Relaxed structures from a DFT study of interstitial H in amorphous In-Ga oxide (In:Ga = 3:1)

They can include metastable forms and reference structures, such as a clean host or a free molecule. Learned potentials proposed many of the starting structures, and made any amorphous part.

A periodic cell (Ga18HIn54O108, charge -1), relaxed in HSE06:
181
Lattice="13.3473 0 0 0 13.3473 0 0 0 13.3473" pbc="T T T"
In 8.43 12.105 0.039
O 10.29 0.324 0.189
O 3.641 4.821 0.327
In 7.903 7.014 0.317
O 7.425 0.665 0.527
Ga 5.522 5.134 0.537
O 4.428 0.62 0.827
O 1.92 1.562 0.84
In 3.799 2.661 0.837
In 10.406 9.835 0.83
O 5.835 3.365 0.938
In 0.339 10.899 0.852
In 1.942 5.854 1.186
O 6.973 11.062 1.199
O 9.355 6.016 1.315
In 3.108 9.08 1.32
O 0.093 6.871 1.44
In 0.137 2.548 1.484
O 11.589 3.866 1.523
O 6.257 6.468 1.563
In 2.648 13.081 1.601
O 8.945 8.636 1.766
O 9.572 11.634 1.801
In 7.475 2.354 1.897
O 5.095 9.284 2.032
O 3.299 11.131 2.024
O 1.274 9.454 2.245
O 11.987 10.054 2.151
Ga 10.434 13.339 2.157
O 11.909 1.271 2.317
O 3.145 7.162 2.308
O 1.071 4.423 2.455
O 0.814 12.248 2.473
O 9.187 1.241 2.735
In 12.49 5.333 2.845
Ga 9.581 7.154 2.763
In 8.057 10.335 2.872
O 3.653 2.979 2.957
In 12.972 8.298 2.964
In 10.424 2.844 3.143
O 8.45 3.828 3.078
In 5.112 11.272 3.057
O 11.321 7.057 3.208
In 5.571 7.54 3.176
O 0.981 1.905 3.418
O 3.931 13.259 3.504
O 6.366 1.611 3.611
O 11.376 12.489 3.662
In 13.148 0.307 3.819
Ga 4.556 1.644 3.761
In 1.865 10.866 3.775
O 6.892 11.813 3.846
Ga 11.426 10.706 3.918
O 6.877 8.97 3.994
Ga 7.643 5.137 4.07
In 1.992 3.479 4.228
O 11.815 3.893 4.213
O 5.864 5.631 4.188
O 8.475 6.791 4.156
O 9.699 10.056 4.232
O 0.42 6.643 4.315
In 2.443 7.082 4.262
O 12.823 9.682 4.616
O 3.838 10.899 4.776
In 7.079 0.202 4.985
O 4.296 7.742 4.966
O 2.023 9.085 5.065
O 1.487 12.507 5.113
O 2.84 5.22 5.167
O 3.894 1.712 5.564
O 10.089 2.177 5.633
In 7.525 8.176 5.749
In 3.572 12.875 5.669
O 12.472 0.824 5.784
O 8.016 4.596 5.781
Ga 3.952 9.388 5.831
Ga 9.308 10.984 5.771
O 8.782 12.725 5.819
In 4.771 5.705 5.99
In 12.005 3.058 6.127
O 0.729 3.606 6.094
Ga 0.509 9.221 6.129
Ga 8.569 2.952 6.238
In 0.301 5.752 6.265
O 11.02 11.31 6.283
O 5.57 12.784 6.311
O 7.158 1.785 6.496
In 10.602 0.202 6.57
O 11.647 5.376 6.59
O 5.707 9.537 6.586
O 6.322 6.895 6.913
O 8.279 9.954 6.866
In 0.445 12.738 6.885
O 0.407 7.701 7.128
In 5.012 2.258 7.201
O 8.958 7.164 7.212
O 0.343 10.608 7.293
O 5.471 4.282 7.471
Ga 10.706 6.577 7.532
In 6.447 11.281 7.505
O 3.312 9.348 7.6
In 7.701 5.443 7.681
O 3.846 6.475 7.849
O 2.674 12.404 7.763
O 0.96 1.1 8.018
O 8.661 3.506 8.044
O 11.218 8.332 8.08
In 11.773 10.68 8.147
O 0.978 5.234 8.195
In 5.131 8.281 8.245
O 12.081 12.772 8.155
O 11.877 2.678 8.254
In 1.293 3.196 8.269
O 9.634 0.758 8.388
O 3.21 2.263 8.601
In 8.97 8.881 8.611
In 7.743 1.519 8.688
Ga 3.203 10.828 8.695
O 5.735 1.361 8.896
Ga 2.321 6.258 8.854
Ga 2.411 0.451 9.045
O 4.983 11.169 9.046
O 7.416 12.474 8.967
O 10.313 5.58 9.106
In 13.091 8.054 9.151
O 6.969 8.843 9.19
O 10.021 10.672 9.345
In 12.63 0.982 9.446
In 10.338 3.463 9.418
In 4.996 5.281 9.391
O 7.105 5.807 9.66
O 1.645 7.631 9.801
In 9.45 12.596 9.83
O 2.998 4.946 10.004
O 12.651 9.988 10.041
O 4.689 7.482 10.224
O 0.535 2.64 10.262
O 2.44 10.331 10.27
In 5.717 12.644 10.314
O 0.897 13.126 10.383
O 3.513 0.22 10.496
In 4.508 2.147 10.509
O 8.576 2.626 10.485
O 9.518 8.147 10.482
O 5.603 3.85 10.73
Ga 10.416 6.546 10.686
O 12.22 7.022 10.742
O 11.145 0.296 10.769
In 6.735 7.574 10.819
In 10.84 9.669 11.17
In 2.75 8.454 11.332
In 0.806 11.148 11.263
O 11.167 3.534 11.415
In 7.567 4.314 11.365
O 5.954 1.028 11.523
O 8.396 13.059 11.504
Ga 12.89 3.095 11.757
O 9.216 5.727 11.825
In 2.347 4.563 11.877
O 3.095 2.568 12.034
In 1.789 0.81 12.097
In 8.864 1.533 12.322
O 5.762 11.797 12.282
O 6.537 5.797 12.447
Ga 11.77 0.015 12.48
O 1.812 6.619 12.503
O 7.155 8.565 12.54
O 9.578 10.643 12.467
O 1.006 9.374 12.628
O 12.441 11.645 12.644
O 13.006 1.417 12.688
In 13.104 7.394 12.698
O 4.002 8.991 12.839
O 0.623 4.006 12.937
H 11.79 5.841 12.929
O 11.473 8.658 12.88
Ga 5.798 0.154 13.108
O 1.757 12.242 13.061
O 8.635 3.33 13.277
In 10.365 4.66 13.312
In 5.798 9.938 13.296
